Relaxed surfaces of Ca2Ru2O7 (Fd-3m)

Miller indices refer to the conventional cell with roughly a = 10.2 Å. A slab's termination, or an adsorbate's site, needn't be the most stable one. Unless it was free, the lattice is the bulk crystal's, which may come from another functional.

A (310) slab (32 Ca, 112 O and 32 Ru atoms, net moment 4 μB), relaxed in r2SCAN:
176
Lattice="10.202 0 0 0 16.1174 0 0 0 27.9078" pbc="T T F"
O 4.612 13.65 7.404
O 4.03 0.233 7.727
O 3.97 7.75 7.712
O 9.067 0.451 7.764
O 6.172 5.528 7.785
O 1.35 8.388 7.771
Ca 7.535 12.02 7.812
O 6.651 15.716 7.872
Ru 7.372 4.193 8.039
O 6.918 2.459 8.173
O 3.245 10.377 8.299
O 9.431 10.592 8.314
Ru 5.063 15.017 8.322
O 0.8 2.361 8.428
O 6.468 10.413 8.375
Ca 0.35 6.39 8.539
Ca 10.082 14.527 8.557
O 9.05 4.437 8.723
Ru 4.853 6.607 8.695
Ru 2.566 8.918 8.911
Ru 7.788 0.759 8.977
O 1.189 12.488 8.963
Ca 2.44 0.878 9.277
O 3.977 5.124 9.34
Ca 7.811 9.002 9.301
O 6.361 13.473 9.296
O 8.879 12.809 9.525
O 1.334 4.645 9.739
Ru 0.091 3.173 9.846
O 9.109 7.24 9.812
Ru 0.063 11.312 9.755
O 2.062 7.168 9.895
O 6.079 7.236 9.925
Ca 5.047 11.128 9.86
O 1.263 15.345 9.882
O 4.27 15.122 9.989
O 8.428 15.37 10.008
Ca 5.119 3.102 10.115
O 1.322 9.832 10.132
O 8.856 1.902 10.15
O 6.246 1.027 10.379
O 3.909 8.988 10.416
Ru 7.603 13.698 10.705
Ru 2.603 5.589 10.786
Ca 2.43 13.637 10.786
Ca 7.814 5.73 10.913
O 1.226 2.069 10.968
O 8.98 10.251 10.953
O 3.787 1.436 11.164
O 6.403 9.487 11.28
O 3.821 12.079 11.429
O 6.427 4.055 11.46
O 9.56 4.087 11.539
O 6.97 12.073 11.505
Ru 5.129 16.115 11.545
O 3.299 3.971 11.575
Ca 0.091 8.121 11.564
Ru 5.146 8.083 11.56
O 0.681 12.078 11.556
Ca 10.189 16.111 11.591
O 3.951 6.548 11.812
O 6.389 14.711 11.798
O 1.355 5.975 12.24
O 8.925 13.917 12.154
Ca 7.72 2.428 12.3
Ru 7.707 10.497 12.336
Ru 2.546 2.401 12.39
Ca 2.523 10.509 12.351
O 6.443 6.969 12.513
O 3.857 15.079 12.535
O 9.009 6.345 12.847
O 1.297 14.32 12.878
O 5.814 0.867 13.072
Ru 0.026 4.848 13.13
Ca 5.152 4.873 13.134
O 4.418 8.852 13.133
Ca 5.132 12.827 13.096
Ru 0.006 12.866 13.122
O 1.87 0.785 13.173
O 8.945 0.834 13.165
O 1.297 8.885 13.197
O 8.38 8.884 13.166
O 1.299 3.416 13.421
O 8.926 11.451 13.522
O 3.825 2.615 13.786
O 6.386 10.785 13.775
Ru 2.582 15.263 13.93
Ca 7.69 15.292 13.949
Ca 2.589 7.273 13.959
Ru 7.683 7.301 13.978
O 8.926 3.832 14.122
O 1.285 11.78 14.133
O 3.825 11.114 14.386
O 6.4 3.031 14.486
O 3.844 5.613 14.743
O 6.971 5.662 14.735
O 3.279 13.68 14.742
O 6.398 13.679 14.711
Ca 0.051 1.574 14.774
Ru 5.127 1.599 14.778
O 0.713 5.58 14.836
Ca 0.031 9.737 14.812
Ru 5.107 9.698 14.785
O 9.519 13.713 14.775
O 6.398 8.245 15.03
O 3.908 0.102 15.06
O 8.958 7.485 15.373
O 1.342 15.596 15.395
Ru 7.647 4.046 15.518
Ca 2.619 4.019 15.608
Ru 2.606 12.067 15.572
Ca 7.624 12.055 15.557
O 6.456 0.472 15.667
O 3.824 8.647 15.754
O 1.288 7.854 16.11
O 9.052 16.017 16.096
O 8.4 2.476 16.333
Ca 5.088 6.453 16.317
Ca 5.192 14.443 16.344
Ru 0.045 14.481 16.348
O 1.326 2.392 16.448
O 4.459 2.359 16.369
Ru 0.028 6.449 16.363
O 1.869 10.491 16.403
O 5.782 10.486 16.352
O 8.922 10.486 16.479
O 1.302 13.077 16.628
O 8.888 5.011 16.744
O 6.327 4.378 16.94
Ca 2.713 0.717 16.995
O 3.879 12.313 16.955
Ru 7.704 0.857 17.122
Ca 7.531 8.928 17.122
Ru 2.502 8.866 17.203
O 1.146 5.419 17.528
O 9.01 13.576 17.492
Ca 0.018 3.345 17.793
O 3.755 4.545 17.758
O 6.423 12.732 17.776
O 3.327 7.194 17.899
O 9.371 7.443 17.919
O 6.364 7.219 18.026
Ca 10.148 11.437 18.048
O 0.978 15.328 17.983
O 7.163 15.397 18.013
Ru 5.192 3.274 18.062
O 4.008 15.325 18.096
O 6.435 1.802 18.169
Ru 5.164 11.253 18.153
O 3.778 9.755 18.383
O 9.078 1.323 18.568
Ca 7.541 5.569 18.63
O 1.26 9.091 18.611
Ca 2.71 13.562 18.607
Ru 2.687 5.688 18.931
O 6.29 10.076 18.944
Ru 7.667 13.647 18.997
O 3.949 2.01 19.185
Ru 9.954 15.957 19.213
Ca 5.451 0.057 19.369
Ca 4.981 8.037 19.351
O 5.901 4.086 19.48
O 1.367 12.151 19.532
Ru 10.164 7.548 19.586
O 4.33 11.972 19.594
O 8.346 12.187 19.609
O 1.817 3.988 19.735
Ru 2.271 2.254 19.868
O 1.551 6.849 20.036
O 1.071 0.919 20.123
O 3.966 5.996 20.144
Ca 2.434 10.545 20.096
O 6.451 14.177 20.137
O 9.131 6.214 20.181
O 9.071 14.814 20.195
O 9.713 8.914 20.504

A (221) slab (32 Ca, 112 O and 32 Ru atoms, net moment 2.5 μB), relaxed in r2SCAN with the first 84 atoms held:
176
Lattice="7.2079 0 0 0 21.6397 0 0 0 29.5266" pbc="T T F"
Ru 3.601 7.219 11.743
Ca 7.17 7.219 11.743
O 4.971 16.691 11.729
Ca 0.038 18.038 11.743
Ru 3.607 18.038 11.743
O 2.169 19.363 11.822
O 4.971 19.386 11.758
O 0 2.463 11.974
O 3.604 3.011 12.168
O 3.604 14.379 12.362
O 5.039 8.299 12.514
O 5.841 0.151 12.607
Ca 1.802 4.201 12.629
Ca 5.406 4.226 12.557
O 2.237 8.276 12.578
Ru 1.802 15.032 12.596
Ru 5.406 15.034 12.59
O 1.435 0.128 12.672
O 0 15.688 12.824
O 0 5.416 13.018
O 3.604 5.964 13.211
Ca 3.566 1.208 13.442
Ru 7.205 1.208 13.442
O 1.367 10.681 13.428
O 5.773 10.704 13.364
Ru 0.003 12.028 13.442
Ca 3.642 12.028 13.442
O 1.367 13.376 13.457
O 5.773 13.353 13.521
O 3.604 18.093 13.674
O 0 18.641 13.867
O 0 8.369 14.061
O 1.435 2.289 14.213
O 5.841 2.266 14.277
Ru 1.802 9.024 14.289
Ru 5.406 9.022 14.295
O 2.237 15.78 14.306
Ca 5.406 19.83 14.328
Ca 1.802 19.856 14.256
O 5.039 15.758 14.371
O 3.604 9.678 14.523
O 3.604 21.045 14.717
O 0 21.593 14.91
O 2.169 4.693 15.063
O 4.971 4.671 15.127
Ca 0.038 6.018 15.141
Ru 3.607 6.018 15.141
Ru 3.601 16.838 15.141
Ca 7.17 16.838 15.141
O 2.169 7.343 15.22
O 4.971 7.365 15.156
O 0 12.083 15.373
O 3.604 12.63 15.566
O 3.604 2.358 15.76
O 5.039 17.918 15.912
Ru 1.802 3.012 15.994
Ru 5.406 3.014 15.988
O 5.841 9.77 16.005
Ca 1.802 13.82 16.027
Ca 5.406 13.846 15.955
O 2.237 17.895 15.977
O 1.435 9.748 16.07
O 0 3.668 16.222
O 0 15.035 16.416
O 3.604 15.583 16.609
Ru 0.003 0.008 16.84
Ca 3.642 0.008 16.84
Ca 3.566 10.828 16.84
Ru 7.205 10.828 16.84
O 1.367 20.3 16.826
O 5.773 20.323 16.762
O 5.773 1.333 16.919
O 1.367 1.355 16.855
O 3.604 6.072 17.072
O 0 6.62 17.265
O 0 17.988 17.459
O 1.435 11.908 17.611
O 2.237 3.76 17.704
Ca 1.802 7.835 17.654
Ca 5.406 7.81 17.726
O 5.841 11.885 17.676
Ru 1.802 18.644 17.687
Ru 5.406 18.641 17.693
O 5.039 3.737 17.769
O 2.571 19.042 7.168
O 5.188 18.234 7.667
Ru 3.785 19.084 8.394
Ca 0.03 19.327 8.5
O 3.581 5.438 8.684
O 0.02 14.45 8.669
O 7.179 5.754 8.831
O 3.648 15.042 8.832
O 5.009 20.369 9.047
Ca 5.495 16.135 9.183
Ru 1.75 5.365 9.291
Ru 5.359 5.381 9.285
O 5.784 12.213 9.343
Ca 1.776 16.024 9.34
O 2.277 20.202 9.275
O 1.395 12.218 9.359
O 0.093 17.494 9.524
O 1.48 3.536 9.591
O 3.619 17.82 9.732
O 5.696 3.62 9.843
O 5.781 1.077 9.946
Ru 7.186 13.115 9.889
O 1.422 1.066 10.012
Ru 0.005 2.341 10.125
Ca 3.614 13.255 10.108
Ca 3.609 2.216 10.158
O 3.587 8.367 10.334
O 0.022 8.998 10.499
O 7.193 20.378 10.625
Ca 1.79 10.171 10.911
Ca 5.427 10.162 10.942
O 1.411 14.304 10.881
O 5.842 14.304 10.888
Ru 1.806 21.019 10.861
Ru 5.398 21.063 10.901
O 2.159 6.007 10.985
O 5.096 6.075 11.01
O 3.605 0.103 11.151
O 3.595 11.384 11.293
O 7.194 11.935 11.551
O 2.172 16.736 11.65
O 3.603 19.291 17.939
O 3.612 9.069 18.248
O 7.188 9.475 18.313
Ca 0.004 4.739 18.425
Ru 3.625 4.825 18.512
O 2.162 14.328 18.546
Ca 0.023 15.647 18.535
O 5 14.306 18.604
Ru 3.624 15.664 18.64
O 2.141 16.95 18.609
O 5.018 16.979 18.595
O 0.022 0.108 18.745
O 3.57 0.63 18.994
Ca 5.45 1.732 19.259
O 2.132 5.845 19.333
O 5.085 5.963 19.27
Ru 1.783 12.618 19.313
Ru 5.488 12.624 19.333
O 3.634 12.072 19.434
O 1.407 19.373 19.409
O 5.798 19.366 19.405
Ca 1.728 1.714 19.518
O 0.029 13.252 19.586
O 7.13 3.084 19.948
O 3.604 3.481 20.017
Ru 0.019 9.731 20.17
Ca 3.567 20.42 20.194
Ca 3.644 9.696 20.269
O 1.444 10.999 20.275
O 5.814 11.015 20.376
Ru 7.184 20.477 20.428
O 1.425 8.409 20.456
O 5.799 8.448 20.493
O 3.563 15.787 20.453
O 7.136 16.284 20.737
Ca 1.808 17.511 20.92
Ca 5.391 17.518 20.941
O 5.821 21.481 20.902
Ru 1.882 6.639 21.008
Ru 5.375 6.628 20.988
O 1.397 21.39 21.013
O 0.028 6.101 21.122
O 3.622 7.367 21.215
O 3.649 18.599 21.495
O 0.037 19.143 21.608
O 2.044 2.566 21.936
Ru 3.486 3.623 21.859
Ca 7.157 3.826 21.911
O 4.968 5.059 21.871
O 2.247 5.099 22.125
O 4.751 2.798 22.696

A (221) slab (32 Ca, 112 O and 32 Ru atoms), relaxed in r2SCAN with the first 96 atoms held:
176
Lattice="7.2079 0 0 0 21.6397 0 0 0 30.5285" pbc="T T F"
Ru 0.003 0.008 11.743
Ca 3.642 0.008 11.743
Ca 3.566 10.828 11.743
Ru 7.205 10.828 11.743
O 1.367 20.3 11.729
O 5.773 1.333 11.822
O 1.367 1.355 11.758
O 3.604 6.072 11.974
O 0 6.62 12.168
O 0 17.988 12.362
O 1.435 11.908 12.514
O 2.237 3.76 12.607
Ca 1.802 7.835 12.557
Ca 5.406 7.81 12.629
O 5.841 11.885 12.578
Ru 1.802 18.644 12.59
Ru 5.406 18.641 12.596
O 5.039 3.737 12.672
O 3.604 19.297 12.824
O 3.604 9.025 13.018
O 0 9.573 13.211
Ru 3.601 4.818 13.442
Ca 7.17 4.818 13.442
O 2.169 14.313 13.364
O 4.971 14.29 13.428
Ca 0.038 15.637 13.442
Ru 3.607 15.637 13.442
O 2.169 16.962 13.521
O 4.971 16.985 13.457
O 0 0.062 13.674
O 3.604 0.61 13.867
O 3.604 11.978 14.061
O 5.039 5.898 14.213
Ca 1.802 1.8 14.328
Ca 5.406 1.825 14.256
O 2.237 5.875 14.277
Ru 1.802 12.631 14.295
Ru 5.406 12.634 14.289
O 5.841 19.39 14.306
O 1.435 19.367 14.371
O 0 13.287 14.523
O 0 3.015 14.717
O 3.604 3.563 14.91
O 1.367 8.28 15.127
O 5.773 8.303 15.063
Ru 0.003 9.627 15.141
Ca 3.642 9.627 15.141
Ca 3.566 20.447 15.141
Ru 7.205 20.447 15.141
O 1.367 10.975 15.156
O 5.773 10.952 15.22
O 3.604 15.692 15.373
O 0 16.24 15.566
O 0 5.968 15.76
O 1.435 21.527 15.912
Ru 1.802 6.623 15.988
Ru 5.406 6.621 15.994
O 2.237 13.38 16.005
Ca 5.406 17.429 16.027
Ca 1.802 17.455 15.955
O 5.841 21.505 15.977
O 5.039 13.357 16.07
O 3.604 7.277 16.222
O 3.604 18.645 16.416
O 0 19.192 16.609
O 2.169 2.293 16.762
O 4.971 2.27 16.826
Ca 0.038 3.617 16.84
Ru 3.607 3.617 16.84
Ru 3.601 14.437 16.84
Ca 7.17 14.437 16.84
O 2.169 4.942 16.919
O 4.971 4.965 16.855
O 0 9.682 17.072
O 3.604 10.23 17.265
O 3.604 21.597 17.459
O 5.039 15.517 17.611
Ru 1.802 0.611 17.693
Ru 5.406 0.613 17.687
O 5.841 7.369 17.704
Ca 1.802 11.419 17.726
Ca 5.406 11.445 17.654
O 2.237 15.495 17.676
O 1.435 7.347 17.769
O 0 1.267 17.921
O 0 12.634 18.115
O 3.604 13.182 18.308
Ca 3.566 8.427 18.54
Ru 7.205 8.427 18.54
O 1.367 17.899 18.525
O 5.773 17.922 18.461
Ru 0.003 19.247 18.54
Ca 3.642 19.247 18.54
O 1.367 20.594 18.554
O 5.773 20.571 18.618
O 3.604 3.671 18.771
O 6.133 0.959 7.196
O 1.568 0.195 7.659
Ru 0.167 1.037 8.393
Ca 3.647 1.302 8.497
O 3.626 18.069 8.663
O 0.043 18.663 8.806
O 1.411 2.31 9.061
Ca 1.901 19.754 9.169
O 5.889 2.172 9.273
O 2.173 15.832 9.341
Ca 5.374 19.642 9.331
O 4.798 6.933 9.373
O 4.998 15.842 9.356
O 3.697 21.102 9.519
O 0.026 21.419 9.741
O 2.239 4.641 9.859
Ru 3.574 16.731 9.884
O 4.967 4.636 10.086
Ca 0.018 5.87 10.146
Ru 3.51 6.053 10.125
O 2.1 7.153 10.119
Ca 0.003 16.88 10.108
O 7.157 12.113 10.493
O 3.584 12.649 10.466
O 3.599 2.299 10.642
Ru 1.814 3.009 10.889
Ru 5.419 3.01 10.852
O 2.237 17.921 10.886
O 5.016 17.922 10.88
Ca 1.781 13.813 10.979
Ca 5.392 13.846 10.956
O 0.024 3.726 11.13
O 1.348 9.838 11.133
O 5.851 9.814 11.083
O 7.201 15.032 11.304
O 3.593 15.534 11.548
O 5.779 20.343 11.651
O 7.194 4.239 18.994
Ca 1.838 5.396 19.235
Ca 5.35 5.385 19.269
O 1.447 9.544 19.313
O 5.726 9.503 19.297
Ru 1.873 16.249 19.319
Ru 5.381 16.237 19.305
O 2.164 1.353 19.434
O 0.019 15.659 19.405
O 5.07 1.329 19.463
O 3.624 16.882 19.571
O 3.596 6.667 19.966
O 7.187 7.09 20.038
Ca 7.199 2.344 20.135
Ca 0.019 13.29 20.18
Ru 3.612 13.369 20.174
Ru 3.614 2.352 20.314
O 5.032 14.634 20.3
O 2.177 12.071 20.42
O 5.017 12.052 20.443
O 2.194 14.646 20.376
O 7.172 19.352 20.374
O 3.532 19.906 20.706
Ca 1.774 21.095 20.935
Ca 5.433 21.07 20.933
O 5.062 3.529 21.034
Ru 1.747 10.272 21.017
Ru 5.459 10.261 20.989
O 2.109 3.449 21.052
O 3.605 9.728 21.088
O 7.204 10.973 21.247
O 0.048 0.566 21.517
O 3.642 1.132 21.633
Ru 7.202 7.366 21.886
Ca 3.604 7.473 21.91
O 1.412 8.653 21.96
O 5.788 8.674 22.017
O 5.693 6.134 22.329
O 1.465 6.162 22.403
Ru 1.759 4.337 22.634
Ru 5.37 4.342 22.676
O 7.178 3.922 23.114
O 3.565 4.264 23.279

A (211) slab (24 Ca, 84 O and 24 Ru atoms, net moment 1.6 μB), relaxed in r2SCAN:
132
Lattice="7.2079 0 0 0 17.6606 0 0 0 27.5074" pbc="T T F"
O 5.459 5.217 6.306
O 1.013 8.675 7.209
O 3.574 0.431 7.253
Ru 5.623 6.158 7.687
O 5.578 7.956 7.659
Ca 1.938 14.363 7.703
O 1.491 12.133 7.836
O 6.015 12.361 7.76
O 0.521 15.642 8.443
O 0.076 2.208 8.613
Ru 0.055 8.856 8.598
Ca 3.639 9.098 8.573
Ca 0.064 0.081 8.699
O 3.677 15.686 8.847
Ru 3.623 17.478 8.839
O 5.881 10.013 9.016
O 3.736 11.399 9.06
O 5.876 5.373 9.316
O 1.505 5.53 9.436
Ru 5.532 11.946 9.354
O 1.483 9.84 9.494
Ca 1.729 3.132 9.638
Ru 1.856 11.733 9.554
O 5.1 0.469 9.699
Ca 5.619 3 9.733
O 2.244 0.544 9.768
O 2.284 13.675 9.854
O 5.097 13.689 9.904
O 0.04 7.785 10.116
O 0.052 12.199 10.177
O 3.674 3.658 10.535
O 3.723 8.118 10.461
Ca 0.106 14.766 10.542
Ru 0.192 5.891 10.635
Ca 3.642 5.89 10.727
Ru 3.694 14.673 10.69
O 0.102 4.024 11.116
O 0.078 17.269 11.098
O 5.083 11.336 11.432
O 2.263 15.814 11.375
O 5.052 15.851 11.366
O 2.295 11.41 11.463
Ru 1.876 0.025 11.744
Ca 1.904 8.838 11.702
Ca 5.46 8.862 11.709
Ru 5.511 0.002 11.761
O 1.465 1.902 11.919
O 5.859 1.91 11.894
O 5.918 6.297 11.921
O 1.544 6.375 11.914
O 3.689 0.438 12.198
O 3.679 13.696 12.311
Ca 0.045 11.806 12.633
Ru 3.709 11.751 12.642
Ca 3.696 2.946 12.686
Ru 0.088 2.957 12.744
O 0.074 9.569 12.71
O 0.083 14.039 12.653
O 3.673 5.486 13.169
O 3.695 9.871 13.15
O 1.45 4.045 13.53
O 5.84 3.994 13.53
O 5.933 17.268 13.512
O 1.566 17.244 13.56
Ru 5.48 5.906 13.725
Ca 1.899 14.755 13.723
Ru 1.878 5.891 13.821
Ca 5.509 14.696 13.824
O 2.234 7.807 13.978
O 5.044 7.751 13.996
O 2.332 12.17 14.004
O 5.157 12.227 13.96
O 0.09 1.91 14.333
O 0.066 6.298 14.362
O 3.667 2.227 14.778
Ca 0.099 8.848 14.811
Ru 3.674 8.845 14.769
Ru 0.139 0.044 14.883
Ca 3.644 -0.001 14.899
O 3.688 15.436 14.869
O 0.114 15.78 15.224
O 0.088 11.388 15.281
O 5.117 5.425 15.622
O 2.31 5.509 15.617
O 2.247 9.886 15.599
O 5.065 9.924 15.568
Ca 1.864 2.966 15.789
Ca 5.509 2.959 15.754
Ru 1.899 11.801 15.787
Ru 5.496 11.781 15.776
O 5.905 0.373 16.026
O 1.492 0.501 16.096
O 1.457 13.634 16.136
O 5.881 13.662 16.109
O 3.678 7.797 16.399
O 3.692 12.19 16.406
Ca 7.175 5.893 16.838
Ru 3.772 5.94 16.925
Ru 0.11 14.785 16.86
O 0.098 3.643 16.974
O 0.056 8.133 16.963
Ca 3.7 14.693 16.973
O 3.629 17.28 17.361
O 3.677 4.05 17.495
O 1.457 15.826 17.641
O 1.502 11.349 17.72
O 5.847 11.304 17.733
O 5.863 15.778 17.651
Ca 5.33 8.744 17.849
Ca 1.987 8.83 17.782
Ru 5.464 0.053 17.933
O 5.041 1.908 17.884
O 5.087 6.348 18.087
O 2.28 6.424 18.233
Ru 1.926 17.57 18.218
O 0.145 0.444 18.433
O 0.041 13.765 18.646
O 2.299 1.869 18.736
Ru 0.047 11.95 18.749
Ca 3.645 11.732 18.777
Ca 7.123 2.776 18.918
O 3.66 9.603 18.904
Ru 3.799 2.932 18.974
O 4.074 13.844 19.077
Ru 1.692 5.422 19.642
O 7.205 5.095 19.688
O 5.128 17.34 19.664
Ca 5.54 15.082 19.794
O 2.421 17.104 19.784
O 4.986 2.934 20.205
O 2.741 4.136 20.228
O 0.242 11.207 20.256

A (210) slab (24 Ca, 84 O and 24 Ru atoms, net moment 1.8 μB), relaxed in r2SCAN with the first 56 atoms held:
132
Lattice="10.1936 0 0 5.0968 11.4043 0 0 0 29.2441" pbc="T T F"
O 11.468 6.797 11.735
O 8.919 6.045 11.939
Ca 2.575 4.579 12.021
Ru 7.643 4.566 12.047
Ru 10.196 10.27 12.043
O 6.371 3.132 12.065
Ca 5.07 10.257 12.069
O 3.823 2.337 12.355
O 6.371 8.559 12.615
O 9.438 8.559 12.615
O 13.497 8.559 12.615
O 8.919 3.377 12.875
Ru 2.546 1.148 13.183
Ca 7.672 1.134 13.209
O 1.274 2.582 13.166
Ru 10.196 6.848 13.187
Ca 5.07 6.861 13.161
O 8.919 11.072 13.291
O 11.468 10.321 13.495
O 3.823 5.138 13.755
O 6.986 5.138 13.755
O 10.852 5.138 13.755
O 6.371 11.36 14.015
O 14.016 10.609 14.219
Ca 5.07 3.416 14.349
Ru 10.196 3.429 14.323
O 11.468 7.695 14.344
Ca 7.672 9.142 14.301
Ru 12.74 9.129 14.327
O 8.919 6.9 14.635
O 3.304 1.718 14.895
O 6.371 1.718 14.895
O 9.438 1.718 14.895
O 3.823 7.94 15.155
Ca 5.07 0.02 15.441
O 6.371 7.145 15.445
Ru 0.002 0.006 15.467
Ca 2.575 5.698 15.489
Ru 7.643 5.711 15.463
O 8.919 4.231 15.571
O 11.468 3.48 15.775
O 5.756 9.702 16.035
O 8.919 9.702 16.035
O 12.083 9.702 16.035
O 6.371 4.519 16.294
O 3.823 3.768 16.499
O 1.274 0.854 16.624
Ru 2.546 2.288 16.607
Ca 7.672 2.301 16.58
Ru 5.099 7.992 16.603
Ca 10.166 7.979 16.629
O 8.919 0.059 16.915
O 4.341 6.281 17.175
O 8.4 6.281 17.175
O 11.468 6.281 17.175
O 3.823 1.099 17.434
O 8.466 2.97 7.532
Ca 5.104 0.902 7.666
O 11.461 10.807 8.065
O 8.446 10.903 8.058
O 6.272 4.713 8.291
O 3.708 5.343 8.347
O 5.622 7.253 8.621
Ca 10.178 9.135 8.744
Ru 7.502 3.555 8.807
Ca 2.617 3.356 8.86
O 1.392 1.29 8.976
Ru 5.229 8.908 9.032
O 8.935 7.413 9.195
O 11.947 7.419 9.23
O 6.445 2.141 9.392
Ru 2.609 0.091 9.629
O 3.928 1.552 9.555
Ru 4.98 5.619 9.573
O 6.466 9.908 9.833
Ca 10.245 5.855 9.935
O 13.871 9.272 9.882
Ca 12.583 11.299 9.882
O 8.511 3.919 10.29
O 11.459 4.033 10.291
O 4.334 3.952 10.384
O 8.978 10.269 10.594
Ru 12.671 7.937 10.809
O 11.438 9.439 10.839
O 3.886 6.598 10.866
Ca 10.348 2.218 10.994
Ru 5.102 2.288 10.962
O 6.449 5.652 10.998
Ca 7.743 7.949 10.975
O 8.932 0.596 11.377
O 1.919 0.606 11.471
O 5.819 0.582 11.499
O 6.45 0.337 17.73
Ru 5.124 4.609 17.729
Ca 10.112 4.609 17.682
Ru 12.727 10.22 17.724
Ca 7.72 10.262 17.771
O 14.032 8.778 17.888
O 6.385 8.157 18.05
O 1.688 2.842 18.345
O 5.83 2.897 18.27
O 8.859 2.831 18.488
Ca 10.195 1.074 18.657
O 11.522 9.142 18.693
Ru 5.122 1.191 18.812
O 8.974 8.276 18.843
O 6.348 5.442 18.904
Ca 12.77 6.865 18.901
Ru 7.574 6.938 18.978
O 3.8 4.677 19.311
O 9.534 10.918 19.451
O 13.612 10.857 19.502
O 6.45 10.969 19.631
Ca 7.412 3.577 19.832
O 11.417 4.96 19.829
O 8.807 5.545 19.818
Ru 2.581 3.43 19.858
Ca 5.261 9.062 19.918
O 3.872 1.981 19.983
Ru 10.121 9.158 20.142
O 6.51 1.372 20.355
O 6.978 7.54 20.541
O 10.874 7.45 20.741
O 3.649 7.743 20.76
Ru 12.564 11.336 20.939
Ca 2.868 0.147 21.01
Ru 10.23 5.774 20.989
O 1.991 2.844 21.37
O 8.91 9.432 21.413
O 11.506 10.007 21.407
O 8.552 0.409 22.163
O 9.901 5.29 22.556
